Relaxed structures from a DFT study of these cases:
- a Si dangling bond (backed by two Si and one Ge) with added F near the interface of HfO2/SiO2 on Si0.5Ge0.5(001) strained to Si
- a Si dangling bond (backed by two Si and one Ge) near the interface of HfO2/SiO2 on Si0.5Ge0.5(001) strained to Si

They can include metastable forms and reference structures, such as a clean host or a free molecule. Learned potentials proposed many of the starting structures, and made any amorphous part.

A periodic cell (FGe40H3Hf33O130Si82, charge -2), relaxed in r2SCAN:
289
Lattice="10.8885 0 0 0 10.8885 0 1.0953 -0.3708 38.3968" pbc="T T T"
O 8.336 8.12 0.024
Si 9.484 9.269 0.143
Si 4.056 3.86 0.163
Si 4.061 9.435 0.24
Si 1.619 1.741 0.271
Si 7.235 6.97 0.35
Si 1.998 7.057 0.25
Si 7.507 1.809 0.44
Si 9.141 3.614 0.44
Si 0.223 8.107 1.443
Si 2.852 0.091 1.498
Si 5.661 2.752 1.547
Ge 5.63 8.227 1.541
Si 8.507 0.04 1.571
Si 3.054 5.483 1.579
Ge 0.098 2.799 1.679
Si 8.328 5.409 1.681
Si 4.27 1.387 2.909
Si 9.778 6.791 2.937
Ge 1.557 9.519 2.892
Ge 1.575 4.202 2.986
Ge 4.34 6.841 3.033
Ge 7.046 9.607 2.95
Ge 9.774 1.319 3.112
Ge 6.944 4.092 3.071
Si 5.587 0.017 4.335
Si 2.939 2.746 4.302
Si 2.941 8.224 4.349
Si 8.412 8.169 4.293
Si 8.373 2.733 4.414
Si 0.173 5.486 4.408
Ge 5.654 5.49 4.508
Ge 0.275 10.843 4.463
Ge 1.639 1.42 5.816
Ge 6.986 1.355 5.755
Ge 4.202 4.092 5.803
Si 9.726 4.095 5.795
Ge 1.581 6.847 5.756
Ge 7.089 6.889 5.838
Ge 9.689 9.504 5.797
Si 4.279 9.553 5.775
Si 2.973 0.01 7.196
Si 8.358 0.019 7.171
Ge 5.623 2.737 7.188
Si 11.053 2.731 7.188
Si 8.407 5.444 7.204
Si 2.907 5.498 7.193
Si 5.608 8.202 7.194
Ge 11.083 8.162 7.219
Ge 4.272 1.383 8.637
Si 9.691 1.368 8.564
Ge 1.553 4.114 8.571
Ge 7 4.121 8.608
Si 4.271 6.823 8.578
Ge 7.017 9.549 8.584
Ge 1.579 9.569 8.603
Ge 9.7 6.811 8.651
Si 10.986 -0.024 9.949
Ge 5.677 0.029 10.042
Si 8.346 2.699 9.962
Si 2.943 2.81 9.987
Si 5.581 5.454 9.987
Si 2.953 8.178 9.965
Si 8.355 8.205 10.023
Ge 11.082 5.442 10.058
Ge 1.536 1.367 11.224
Si 4.288 4.119 11.447
Ge 9.617 4.072 11.403
Ge 6.964 6.818 11.385
Ge 1.593 6.869 11.427
Ge 4.293 9.519 11.41
Si 9.669 9.552 11.439
Ge 7.042 1.4 11.506
Si 2.908 0.08 12.638
Ge 11.034 2.638 12.694
Si 2.966 5.506 12.816
Si 8.292 5.465 12.805
Si 11.031 8.197 12.795
Si 8.339 -0.057 12.915
Si 5.605 2.756 12.869
Ge 5.653 8.186 12.921
Ge 1.54 4.072 14.008
Ge 1.596 9.608 14.039
Si 4.229 1.319 14.136
Si 9.676 6.821 14.154
Ge 9.735 1.291 14.255
Ge 6.953 4.128 14.305
Ge 4.186 6.877 14.374
Ge 7.036 9.54 14.487
Si 10.882 5.221 15.334
Si 2.628 2.508 15.362
Si 0.531 0.195 15.519
Si 8.692 2.988 15.481
Si 3.238 8.778 15.526
Si 5.022 10.426 15.476
Si 5.828 5.775 15.646
Si 8.25 7.828 15.756
O 1.553 1.407 15.926
O 9.804 4.113 15.962
O 7.031 6.792 16.082
H 0.745 5.872 16.431
O 3.095 3.297 16.713
O 8.157 2.221 16.824
O 11.202 10.285 16.943
F 5.26 0.053 16.993
O 2.479 8.675 17.015
O 5.128 5.41 17.073
O 8.945 8.05 17.244
Si 1.288 9.373 17.885
Si 7.874 2.715 18.334
Si 2.615 3.355 18.256
O 6.496 3.559 18.27
O 10.058 5.895 18.33
O 1.092 3.959 18.376
Si 5.321 4.647 18.469
Si 9.805 7.486 18.507
O 11.232 8.243 18.56
O 9.255 3.45 18.819
O 2.699 1.876 18.879
O 3.834 4.191 18.961
Si 10.532 4.471 18.963
O 1.973 10.242 19.068
O 7.483 1.489 19.285
O 5.934 5.584 19.644
Si 2.105 0.759 19.867
O 9.016 7.728 19.94
O 0.61 1.298 20.239
O 6.712 10.055 20.299
O 10.761 4.709 20.539
Si 7.574 0.53 20.566
O 9.175 0.248 20.737
Si 6.412 5.18 21.141
O 2.976 0.599 21.213
Si 10.417 1.032 21.381
O 7.86 4.522 21.39
Si 9.226 7.98 21.534
Hf 6.031 8.791 21.629
O 5.318 4.142 21.779
O 6.416 6.649 21.849
O 10.406 8.933 21.89
O 7.135 1.192 21.965
O 3.292 5.746 22.006
Hf 9.749 4.458 22.149
O 10.05 2.411 22.228
O 4.175 8.223 22.189
O 9.351 6.57 22.392
O 7.894 8.562 22.371
O 2.877 3.142 22.508
Si 3.925 4.354 22.538
O 1.581 7.682 22.477
O 11.046 0.266 22.667
Si 3.048 7.18 22.696
O 5.451 10.254 22.891
Hf 3.189 1.039 23.139
Hf 0.721 9.226 23.44
O 11.317 4.806 23.469
O 2.61 9.949 23.599
Hf 7.614 6.638 23.66
Hf 6.634 0.839 23.855
O 4.974 1.96 23.877
O 1.6 1.806 24.058
O 6.494 5.011 24.15
O 3.878 4.584 24.197
Hf 10.457 1.533 24.288
O 8.438 1.989 24.329
O 8.884 4.868 24.275
O 3.38 7.206 24.37
O 5.912 7.618 24.362
Hf 4.466 9.203 24.45
Hf 1.873 3.813 24.505
O 11.49 7.827 24.979
Hf 10.46 6.029 25.056
O 8.764 7.461 25.107
O 10.666 10.594 25.063
O 6.235 10.146 25.224
Hf 7.519 3.603 25.336
Hf 5.069 5.933 25.316
O 3.739 0.343 25.352
O 11.017 3.076 25.586
O 1.409 5.484 25.787
O 6.607 1.677 25.866
Hf 4.549 2.21 25.997
O 2.72 3.022 26.249
O 5.613 4.027 26.278
Hf 2.179 7.323 26.338
O 3.741 8.77 26.352
O 6.727 6.288 26.645
O 3.785 6.034 26.838
O 8.616 9.786 26.847
O 9.824 6.006 26.932
Hf 6.8 -0.234 27.087
Hf 8.323 7.61 27.102
Hf 10.537 10.418 27.114
O 1.476 0.78 27.182
O 8.026 3.768 27.224
O 1.303 9.124 27.19
Hf 3.057 10.488 27.211
O 9.95 1.457 27.357
Hf 0.965 2.719 27.482
O 4.745 0.901 27.663
O 6.542 8.802 27.886
Hf 6.535 4.927 28.21
O 10.001 7.965 28.335
O 1.962 6.908 28.396
O 7.301 1.142 28.517
O 10.413 3.923 28.527
Hf 8.899 2.503 28.691
O 2.255 3.81 28.654
O 4.912 3.725 28.821
Hf 3.414 5.479 28.822
O 8.053 6.183 28.869
Hf 9.984 5.866 29.062
O 5.255 6.41 29.171
O 2.79 9.728 29.186
O 10.645 10.344 29.204
Hf 0.863 8.522 29.297
Hf 5.617 1.898 29.49
O 0.953 1.878 29.677
O 7.323 3.482 29.716
Hf 5.803 8.337 29.708
O 5.439 10.488 29.967
O 3.755 1.513 30.202
O 11.086 6.951 30.436
Hf 2.39 2.98 30.519
O 9.303 1.891 30.592
O 2.927 5.134 30.711
O 7.417 8.214 30.697
Hf 3.636 10.369 30.829
Hf 10.928 0.501 30.905
O 9.564 4.67 31.061
O 4.434 8.478 31.209
O 0.948 9.37 31.213
O 5.878 2.516 31.549
Hf 7.951 3.249 31.704
O 1.981 0.863 31.92
O 1.086 3.692 31.974
Si 10.604 4.505 32.276
Si 7.742 8.414 32.264
O 3.534 3.389 32.389
O 7.108 4.938 32.395
O 9.202 7.853 32.533
Hf 11.195 7.875 32.464
O 9.909 0.107 32.6
O 2.421 7.22 32.584
O 7.492 9.961 32.637
Si 4.867 2.61 32.829
Hf 2.539 5.189 32.781
O 7.83 1.715 32.945
O 11.263 5.816 32.94
O 3.247 9.845 33.016
O 6.532 7.6 33.081
Si 8.436 0.259 33.244
O 4.296 1.125 33.197
Si 2.784 0.483 33.306
O 4.759 5.952 33.261
Hf 4.086 7.958 33.274
O 9.793 3.583 33.377
Si 6.408 5.945 33.413
O 5.472 3.327 34.165
O 11.226 8.728 34.255
O 1.959 0.784 34.624
O 2.478 5.207 34.743
O 7.221 5.846 34.826
O 8.294 0.077 34.867
Si 10.015 3.438 35.04
O 3.451 7.624 35.133
O 11.54 2.881 35.378
O 8.813 2.52 35.57
O 3.517 2.55 35.634
O 9.68 4.924 35.566
O 9.292 7.473 35.56
Si 5.144 2.807 35.697
Si 10.791 8.145 35.691
O 6.223 1.571 35.823
Si 1.991 1.957 35.757
Si 8.527 6.062 35.786
Si 2.48 6.459 35.766
Si 7.836 1.251 35.881
O 11.856 6.979 36.037
O 5.482 3.802 36.943
O 10.859 9.219 36.936
O 1.907 1.255 37.211
O 2.904 5.895 37.228
O 7.924 5.965 37.288
O 8.169 0.792 37.38
H 5.763 9.617 37.394
H 10.707 3.663 37.5
O 4.043 7.944 38.196
O 3.965 2.374 38.373

A periodic cell (FGe40H3Hf33O130Si82, charge -2), relaxed in r2SCAN:
289
Lattice="10.8885 0 0 0 10.8885 0 1.0953 -0.3708 38.3968" pbc="T T T"
O 8.297 8.115 0.024
Si 9.45 9.258 0.141
Si 4.023 3.847 0.165
Si 4.019 9.421 0.244
Si 1.586 1.727 0.27
Si 1.957 7.038 0.25
Si 7.202 6.958 0.345
Si 7.469 1.793 0.438
Si 9.101 3.601 0.444
Si 0.182 8.091 1.442
Si 2.812 0.078 1.503
Si 5.625 2.735 1.547
Ge 5.588 8.205 1.538
Si 8.46 0.023 1.574
Si 3.008 5.467 1.582
Ge 0.058 2.778 1.678
Si 8.289 5.398 1.683
Si 4.23 1.374 2.915
Si 9.737 6.778 2.944
Ge 1.51 9.504 2.889
Ge 1.528 4.183 2.989
Ge 4.299 6.819 3.034
Ge 6.997 9.588 2.95
Ge 9.729 1.302 3.114
Ge 6.904 4.078 3.069
Si 5.552 0.009 4.341
Si 2.89 2.729 4.315
Si 2.895 8.204 4.342
Si 8.359 8.154 4.305
Si 8.331 2.72 4.418
Si 0.139 5.475 4.416
Ge 5.608 5.462 4.513
Ge 0.227 10.821 4.467
Ge 6.95 1.343 5.764
Ge 1.587 1.396 5.82
Ge 4.163 4.065 5.82
Si 9.687 4.083 5.797
Ge 1.551 6.829 5.765
Ge 7.038 6.863 5.842
Si 4.228 9.536 5.76
Ge 9.644 9.482 5.807
Si 2.919 -0.011 7.202
Si 8.315 0.004 7.184
Ge 5.583 2.707 7.209
Si 11.018 2.721 7.196
Si 8.363 5.428 7.215
Si 2.868 5.476 7.212
Ge 11.05 8.142 7.225
Si 5.555 8.187 7.18
Ge 4.226 1.341 8.65
Si 9.655 1.358 8.575
Ge 1.518 4.085 8.59
Ge 6.954 4.104 8.622
Si 4.232 6.813 8.588
Ge 6.947 9.533 8.57
Ge 1.524 9.555 8.625
Ge 9.673 6.791 8.657
Si 10.948 -0.018 9.982
Si 8.297 2.681 9.987
Si 2.905 2.768 10.005
Si 5.546 5.446 10.003
Si 2.909 8.169 9.989
Si 8.28 8.183 9.986
Ge 5.624 -0.01 10.074
Ge 11.068 5.434 10.079
Ge 1.528 1.319 11.284
Ge 9.607 4.046 11.403
Si 4.241 4.104 11.443
Ge 6.928 6.813 11.392
Si 9.545 9.559 11.396
Ge 6.979 1.381 11.525
Ge 1.575 6.858 11.462
Ge 4.272 9.457 11.468
Si 2.897 0.013 12.722
Ge 11.029 2.633 12.721
Si 10.906 8.196 12.695
Si 8.269 5.453 12.786
Si 5.542 2.734 12.88
Si 3.007 5.534 12.857
Si 8.244 -0.075 12.966
Ge 5.616 8.107 12.991
Ge 1.535 4.104 13.998
Ge 1.324 9.661 13.998
Si 9.634 6.836 14.124
Si 4.212 1.283 14.204
Ge 9.683 1.297 14.257
Ge 6.941 4.103 14.262
Ge 4.187 6.865 14.512
Ge 6.906 9.524 14.561
O 2.03 8.398 15.067
Si 10.871 5.259 15.31
Si 2.608 2.537 15.355
Si 8.67 3.02 15.455
Si 0.462 0.262 15.583
Si 5.888 5.729 15.632
Si 4.878 10.385 15.667
Si 8.237 7.834 15.769
O 1.497 1.477 15.928
O 9.788 4.143 15.922
O 7.104 6.715 16.126
Si 3.224 8.618 16.23
H 0.712 5.902 16.421
O 3.101 3.321 16.701
O 8.116 2.298 16.812
O 11.2 10.355 17.005
F 5.329 0.168 17.075
O 5.236 5.263 17.053
O 8.997 8.068 17.227
Si 1.434 9.404 17.8
Si 2.634 3.369 18.244
O 10.093 5.914 18.336
Si 7.912 2.706 18.352
O 1.114 3.972 18.374
O 6.499 3.477 18.473
Si 5.351 4.609 18.496
Si 9.906 7.521 18.463
O 11.359 8.226 18.454
O 9.286 3.466 18.816
O 2.717 1.884 18.858
O 3.843 4.199 18.97
Si 10.56 4.489 18.953
O 2.016 10.232 19.101
O 7.647 1.406 19.246
O 5.94 5.604 19.644
Si 2.13 0.767 19.846
O 9.141 7.787 19.921
O 0.632 1.31 20.226
O 6.758 10.049 20.3
O 10.791 4.712 20.536
Si 7.631 0.516 20.569
O 9.214 0.213 20.843
Si 6.427 5.178 21.13
O 3.006 0.636 21.203
Si 10.475 1.031 21.394
O 7.88 4.531 21.401
Si 9.273 7.991 21.522
Hf 6.06 8.779 21.601
O 5.336 4.138 21.776
O 7.134 1.221 21.933
O 6.423 6.642 21.854
O 3.318 5.76 22.004
O 10.415 8.956 21.967
Hf 9.777 4.464 22.134
O 10.095 2.412 22.243
O 4.206 8.236 22.226
O 7.915 8.544 22.344
O 9.384 6.572 22.374
O 2.881 3.162 22.511
Si 3.944 4.363 22.529
O 1.608 7.694 22.491
O 11.163 0.295 22.669
Si 3.074 7.187 22.705
O 5.503 10.246 22.88
Hf 3.188 1.05 23.115
O 11.343 4.821 23.471
Hf 0.762 9.243 23.463
Hf 7.644 6.632 23.638
O 2.659 9.962 23.608
Hf 6.645 0.855 23.823
O 4.967 1.953 23.873
O 1.643 1.83 24.093
O 3.905 4.591 24.191
O 6.524 5.009 24.152
Hf 10.493 1.551 24.281
O 8.464 1.99 24.322
O 8.912 4.874 24.272
O 3.407 7.204 24.38
O 5.946 7.613 24.371
Hf 4.51 9.199 24.433
Hf 1.899 3.839 24.504
O 11.519 7.837 24.997
Hf 10.485 6.04 25.052
O 8.786 7.46 25.099
O 10.69 10.609 25.058
O 6.27 10.159 25.208
Hf 7.555 3.609 25.333
Hf 5.099 5.934 25.313
O 3.769 0.352 25.378
O 11.038 3.09 25.588
O 1.432 5.492 25.794
O 6.628 1.685 25.851
Hf 4.581 2.211 26.006
O 2.758 3.031 26.244
O 5.644 4.026 26.276
Hf 2.214 7.33 26.338
O 3.772 8.78 26.347
O 6.751 6.291 26.652
O 3.814 6.033 26.839
O 8.651 9.782 26.838
O 9.839 6.005 26.928
Hf 6.852 -0.228 27.065
Hf 8.349 7.604 27.093
Hf 10.571 10.425 27.109
O 1.504 0.785 27.179
O 8.05 3.768 27.227
O 1.335 9.132 27.194
Hf 3.083 10.49 27.213
O 9.974 1.459 27.355
Hf 0.989 2.724 27.476
O 4.759 0.92 27.67
O 6.558 8.824 27.879
Hf 6.558 4.927 28.209
O 10.027 7.961 28.332
O 1.995 6.915 28.398
O 7.319 1.145 28.507
O 10.436 3.923 28.526
Hf 8.923 2.504 28.691
O 2.276 3.81 28.65
O 4.937 3.719 28.812
Hf 3.437 5.479 28.82
O 8.074 6.182 28.87
Hf 10.004 5.866 29.06
O 5.275 6.413 29.172
O 2.816 9.732 29.192
O 10.665 10.344 29.197
Hf 0.884 8.522 29.297
Hf 5.638 1.896 29.497
O 0.966 1.877 29.673
O 7.34 3.475 29.717
Hf 5.814 8.345 29.699
O 5.459 10.501 29.976
O 3.77 1.519 30.205
O 11.108 6.948 30.434
Hf 2.401 2.981 30.517
O 9.319 1.888 30.592
O 2.945 5.13 30.707
O 7.426 8.212 30.687
Hf 3.657 10.377 30.835
Hf 10.94 0.499 30.902
O 9.574 4.671 31.057
O 4.453 8.485 31.21
O 0.953 9.368 31.212
O 5.887 2.518 31.553
Hf 7.964 3.248 31.705
O 1.989 0.862 31.916
O 1.093 3.694 31.97
Si 10.612 4.505 32.273
Si 7.748 8.408 32.255
O 3.537 3.386 32.389
O 7.112 4.935 32.389
O 9.207 7.844 32.523
Hf 11.2 7.875 32.461
O 9.918 0.102 32.596
O 2.427 7.221 32.578
O 7.5 9.956 32.627
Si 4.871 2.609 32.829
Hf 2.546 5.19 32.776
O 7.838 1.709 32.939
O 11.269 5.816 32.939
O 3.251 9.843 33.017
O 6.538 7.595 33.073
Si 8.443 0.253 33.237
O 4.3 1.122 33.194
Si 2.787 0.481 33.304
O 4.761 5.949 33.252
Hf 4.091 7.957 33.272
O 9.795 3.582 33.37
Si 6.41 5.941 33.405
O 5.467 3.326 34.167
O 11.218 8.727 34.253
O 1.954 0.779 34.617
O 2.478 5.201 34.736
O 7.215 5.838 34.819
O 8.291 0.07 34.859
Si 10.009 3.432 35.035
O 3.453 7.615 35.131
O 11.533 2.877 35.374
O 3.508 2.539 35.632
O 8.806 2.513 35.56
O 9.674 4.917 35.562
O 9.284 7.464 35.555
Si 5.135 2.799 35.696
Si 10.781 8.139 35.687
O 6.216 1.565 35.815
Si 1.981 1.95 35.753
Si 8.518 6.053 35.782
Si 2.475 6.453 35.76
Si 7.829 1.244 35.871
O 11.852 6.977 36.029
O 5.462 3.789 36.948
O 10.837 9.208 36.936
O 1.885 1.244 37.203
O 2.886 5.88 37.223
O 7.907 5.951 37.279
O 8.156 0.782 37.369
H 5.717 9.602 37.394
H 10.66 3.638 37.498
O 3.995 7.934 38.206
O 3.931 2.364 38.377

A periodic cell (FGe40H3Hf33O130Si82, charge -1, net moment 1 μB), relaxed in r2SCAN:
289
Lattice="10.8885 0 0 0 10.8885 0 1.0953 -0.3708 38.3968" pbc="T T T"
O 8.326 8.12 0.03
Si 9.475 9.268 0.142
Si 4.047 3.857 0.164
Si 1.987 7.053 0.248
Si 4.05 9.434 0.235
Si 1.609 1.739 0.271
Si 7.226 6.968 0.348
Si 7.498 1.806 0.435
Si 9.131 3.614 0.438
Si 0.215 8.105 1.442
Si 2.843 0.089 1.497
Si 5.654 2.748 1.546
Ge 5.618 8.225 1.536
Si 8.494 0.039 1.571
Si 3.043 5.483 1.579
Ge 0.087 2.797 1.677
Si 8.319 5.408 1.68
Si 4.262 1.382 2.91
Si 9.771 6.789 2.937
Ge 1.549 9.517 2.89
Ge 7.033 9.604 2.948
Ge 1.565 4.198 2.984
Ge 4.331 6.839 3.032
Ge 9.764 1.318 3.111
Ge 6.937 4.09 3.068
Si 5.585 0.019 4.339
Si 2.929 2.744 4.304
Si 8.4 8.169 4.294
Si 8.366 2.732 4.416
Si 0.172 5.487 4.409
Si 2.933 8.222 4.352
Ge 5.646 5.487 4.504
Ge 0.268 10.841 4.459
Ge 1.629 1.415 5.813
Ge 6.982 1.356 5.758
Ge 4.196 4.091 5.801
Si 9.723 4.096 5.793
Ge 1.576 6.847 5.758
Ge 7.08 6.883 5.833
Ge 9.682 9.503 5.794
Si 4.276 9.552 5.774
Si 2.966 0.013 7.195
Si 8.356 0.021 7.172
Ge 5.62 2.739 7.188
Si 11.054 2.732 7.188
Si 8.403 5.446 7.202
Si 2.904 5.499 7.194
Si 5.611 8.201 7.192
Ge 11.078 8.164 7.217
Ge 4.27 1.384 8.635
Si 9.693 1.368 8.565
Ge 1.553 4.114 8.571
Ge 6.999 4.121 8.607
Si 4.271 6.822 8.579
Ge 7.018 9.547 8.584
Ge 1.574 9.568 8.602
Ge 9.698 6.81 8.651
Ge 5.678 0.03 10.039
Si 10.992 -0.019 9.953
Si 8.346 2.702 9.964
Si 2.944 2.812 9.988
Si 5.587 5.458 9.989
Si 2.95 8.179 9.967
Si 8.356 8.206 10.026
Ge 11.082 5.443 10.057
Ge 1.539 1.372 11.227
Si 4.292 4.122 11.444
Ge 9.619 4.075 11.404
Ge 6.966 6.821 11.389
Ge 1.593 6.866 11.425
Ge 4.295 9.522 11.407
Si 9.675 9.552 11.439
Ge 7.042 1.4 11.502
Si 2.913 0.084 12.638
Ge 11.038 2.643 12.697
Si 2.969 5.509 12.815
Si 8.296 5.47 12.809
Si 11.039 8.196 12.795
Si 8.341 -0.051 12.913
Si 5.613 2.757 12.868
Ge 5.655 8.19 12.919
Ge 1.545 4.075 14.011
Ge 1.603 9.61 14.037
Si 4.236 1.321 14.136
Si 9.684 6.823 14.157
Ge 9.741 1.293 14.254
Ge 6.96 4.128 14.307
Ge 4.193 6.876 14.372
Ge 7.039 9.541 14.485
Si 10.89 5.224 15.339
Si 2.634 2.51 15.364
Si 0.538 0.196 15.515
Si 8.699 2.988 15.485
Si 3.245 8.778 15.524
Si 5.03 10.43 15.481
Si 5.835 5.775 15.645
Si 8.254 7.831 15.758
O 1.561 1.405 15.926
O 9.81 4.114 15.961
O 7.039 6.79 16.08
H 0.751 5.875 16.437
O 3.099 3.301 16.712
O 8.164 2.223 16.828
O 11.204 10.282 16.936
F 5.263 0.058 16.996
O 2.486 8.677 17.011
O 5.13 5.415 17.07
O 8.945 8.057 17.247
Si 1.29 9.372 17.878
Si 7.88 2.723 18.335
Si 2.619 3.363 18.255
O 6.504 3.57 18.269
O 10.054 5.901 18.332
O 1.096 3.97 18.375
Si 5.325 4.653 18.466
Si 9.806 7.492 18.507
O 11.237 8.243 18.558
O 9.261 3.454 18.823
O 2.696 1.883 18.878
O 3.839 4.195 18.961
Si 10.536 4.479 18.961
O 1.973 10.245 19.06
O 7.487 1.501 19.292
O 5.935 5.593 19.641
Si 2.096 0.762 19.854
O 9.02 7.74 19.943
O 0.6 1.298 20.228
O 6.704 10.071 20.311
O 10.768 4.718 20.538
Si 7.566 0.548 20.575
O 9.162 0.258 20.767
Si 6.412 5.19 21.137
O 2.966 0.599 21.204
Si 10.419 1.039 21.383
O 7.861 4.535 21.394
Si 9.226 7.991 21.536
Hf 6.032 8.8 21.632
O 5.319 4.15 21.777
O 6.413 6.66 21.848
O 10.4 8.948 21.902
O 7.112 1.214 21.97
O 3.291 5.759 21.994
Hf 9.751 4.468 22.142
O 10.056 2.42 22.233
O 4.179 8.235 22.211
O 9.352 6.58 22.394
O 7.89 8.571 22.375
O 2.877 3.149 22.503
Si 3.922 4.366 22.526
O 1.581 7.694 22.477
O 11.067 0.28 22.664
Si 3.047 7.186 22.697
O 5.433 10.274 22.898
Hf 3.179 1.038 23.117
Hf 0.721 9.234 23.444
O 11.321 4.817 23.468
O 2.613 9.957 23.609
Hf 7.616 6.64 23.657
Hf 6.615 0.852 23.856
O 4.94 1.961 23.901
O 1.615 1.814 24.061
O 6.5 5.012 24.147
O 3.872 4.601 24.184
Hf 10.463 1.541 24.284
O 8.438 1.986 24.333
O 8.889 4.87 24.275
O 3.378 7.209 24.373
O 5.913 7.619 24.369
Hf 4.47 9.198 24.447
Hf 1.874 3.828 24.498
O 11.493 7.831 24.983
Hf 10.461 6.035 25.056
O 8.764 7.459 25.11
O 10.665 10.601 25.06
O 6.247 10.151 25.218
Hf 7.532 3.61 25.336
Hf 5.072 5.929 25.311
O 3.745 0.34 25.375
O 11.027 3.078 25.584
O 1.41 5.484 25.789
O 6.61 1.677 25.869
Hf 4.568 2.203 26.033
O 2.741 3.015 26.228
O 5.618 4.017 26.262
Hf 2.186 7.321 26.334
O 3.746 8.774 26.352
O 6.732 6.278 26.648
O 3.79 6.029 26.834
O 8.63 9.776 26.847
O 9.822 6.001 26.932
Hf 6.838 -0.239 27.081
Hf 8.329 7.594 27.105
Hf 10.55 10.421 27.113
O 1.485 0.778 27.173
O 8.028 3.762 27.228
O 1.311 9.123 27.192
Hf 3.053 10.478 27.224
O 9.955 1.455 27.356
Hf 0.971 2.717 27.481
O 4.729 0.894 27.672
O 6.529 8.816 27.881
Hf 6.541 4.92 28.215
O 10.004 7.953 28.341
O 1.974 6.907 28.394
O 7.299 1.139 28.514
O 10.421 3.918 28.523
O 2.27 3.798 28.643
Hf 8.908 2.499 28.698
O 4.932 3.685 28.79
Hf 3.413 5.476 28.818
O 8.055 6.177 28.871
Hf 9.987 5.859 29.072
O 5.257 6.396 29.17
O 2.8 9.725 29.19
O 10.651 10.339 29.198
Hf 0.865 8.516 29.301
Hf 5.629 1.888 29.521
O 0.957 1.872 29.669
O 7.331 3.475 29.724
Hf 5.8 8.332 29.71
O 5.444 10.489 29.98
O 3.76 1.511 30.212
O 11.098 6.941 30.435
Hf 2.391 2.975 30.521
O 9.311 1.885 30.593
O 2.936 5.12 30.704
O 7.415 8.207 30.691
Hf 3.64 10.367 30.839
Hf 10.932 0.495 30.907
O 9.57 4.67 31.055
O 4.435 8.474 31.207
O 0.948 9.364 31.211
O 5.881 2.512 31.557
Hf 7.96 3.248 31.716
O 1.979 0.86 31.919
O 1.087 3.69 31.971
Si 10.607 4.504 32.275
Si 7.743 8.406 32.26
O 3.533 3.384 32.39
O 7.107 4.933 32.395
O 9.203 7.843 32.523
Hf 11.196 7.872 32.469
O 9.912 0.099 32.597
O 2.424 7.215 32.58
O 7.495 9.954 32.631
Si 4.864 2.606 32.836
Hf 2.543 5.187 32.784
O 7.833 1.706 32.941
O 11.266 5.814 32.941
O 3.244 9.84 33.014
O 6.532 7.593 33.075
Si 8.438 0.25 33.243
O 4.294 1.119 33.196
Si 2.78 0.478 33.309
O 4.757 5.947 33.259
Hf 4.087 7.954 33.28
O 9.788 3.582 33.369
Si 6.407 5.94 33.413
O 5.469 3.323 34.168
O 11.222 8.726 34.256
O 1.955 0.779 34.625
O 2.474 5.202 34.741
O 7.216 5.842 34.825
O 8.291 0.07 34.864
Si 10.01 3.434 35.036
O 3.448 7.617 35.133
O 11.536 2.878 35.373
O 3.513 2.544 35.634
O 8.808 2.514 35.562
O 9.676 4.92 35.56
O 9.288 7.47 35.558
Si 5.14 2.801 35.701
Si 10.785 8.142 35.692
O 6.219 1.566 35.822
Si 1.985 1.954 35.756
Si 8.523 6.058 35.785
Si 2.474 6.453 35.766
Si 7.832 1.245 35.877
O 11.852 6.976 36.036
O 5.477 3.797 36.946
O 10.852 9.216 36.936
O 1.898 1.254 37.211
O 2.897 5.888 37.228
O 7.92 5.96 37.286
O 8.167 0.789 37.376
H 5.75 9.613 37.387
H 10.694 3.657 37.496
O 4.029 7.942 38.198
O 3.955 2.374 38.379
